Relaxed structures: I4/mmm In(101) on P-6m2 TaN(11-20)

3 cells of In(101) on 2 of TaN(11-20), with [13-1] along [0001]; the film is strained by +1.9% and +0.4% in the plane and −1.8% along its normal. The learned potential PET-MAD placed the film on the substrate, for up to three pairs of terminations. DFT then relaxed up to 6 Å on each side of the interface, with the rest of the substrate held and the rest of the film rigid, and the same atoms of each slab alone.

The interface (In15N16Ta16), relaxed in r2SCAN+rVV10:
47
Lattice="-5.7615 0 0 -2.8808 -5.0758 0 0 0 38.4" pbc="T T F"
N -7.197 -4.141 7.733
N -4.316 -4.141 7.733
Ta -5.757 -2.665 7.689
Ta -2.876 -2.665 7.689
Ta -8.637 -5.068 9.014
Ta -5.756 -5.068 9.014
N -4.32 -1.694 9.037
N -1.439 -1.694 9.037
N -7.202 -4.232 10.547
N -4.322 -4.232 10.547
Ta -5.759 -2.539 10.53
Ta -2.878 -2.539 10.53
N -4.322 -1.681 11.987
N -1.441 -1.681 11.987
Ta -5.76 0 11.982
Ta -2.879 0 11.982
N -7.203 -4.224 13.452
N -4.322 -4.224 13.452
Ta -5.763 -2.534 13.46
Ta -2.881 -2.534 13.46
Ta -5.763 -5.069 14.919
Ta -2.884 -5.069 14.919
N -4.324 -1.697 14.904
N -1.443 -1.695 14.915
N -7.207 -4.213 16.389
N -4.324 -4.217 16.408
Ta -5.758 -2.531 16.419
Ta -2.891 -2.527 16.417
N -4.325 -1.588 17.645
N -1.444 -1.581 17.685
Ta -5.745 -0.072 17.824
Ta -2.912 -0.07 17.824
In -7.211 -2.947 19.502
In -4.337 -4.113 20.174
In -4.316 -1.074 20.414
In -1.256 -1.592 22.358
In -6.964 -4.79 23.013
In -4.06 -3.223 22.996
In -3.129 -4.856 25.522
In -6.01 -3.164 25.522
In -3.129 -1.472 25.522
In -5.061 -4.867 28.099
In -2.181 -3.175 28.099
In -5.061 -1.483 28.099
In -6.996 -4.887 30.777
In -4.115 -3.195 30.777
In -1.234 -1.503 30.777

The strained slab of I4/mmm In(101) alone (In15), relaxed in r2SCAN+rVV10:
15
Lattice="-5.7615 0 0 -2.8808 -5.0758 0 0 0 24" pbc="T T F"
In -5.065 -4.893 6.631
In -2.184 -3.201 6.631
In -5.065 -1.509 6.631
In -6.969 -4.927 9.361
In -4.089 -3.235 9.361
In -1.208 -1.543 9.361
In -3.168 -4.926 11.985
In -6.048 -3.234 11.985
In -3.168 -1.542 11.985
In -5.1 -4.937 14.562
In -2.219 -3.245 14.562
In -5.1 -1.553 14.562
In -7.034 -4.957 17.24
In -4.154 -3.265 17.24
In -1.273 -1.573 17.24
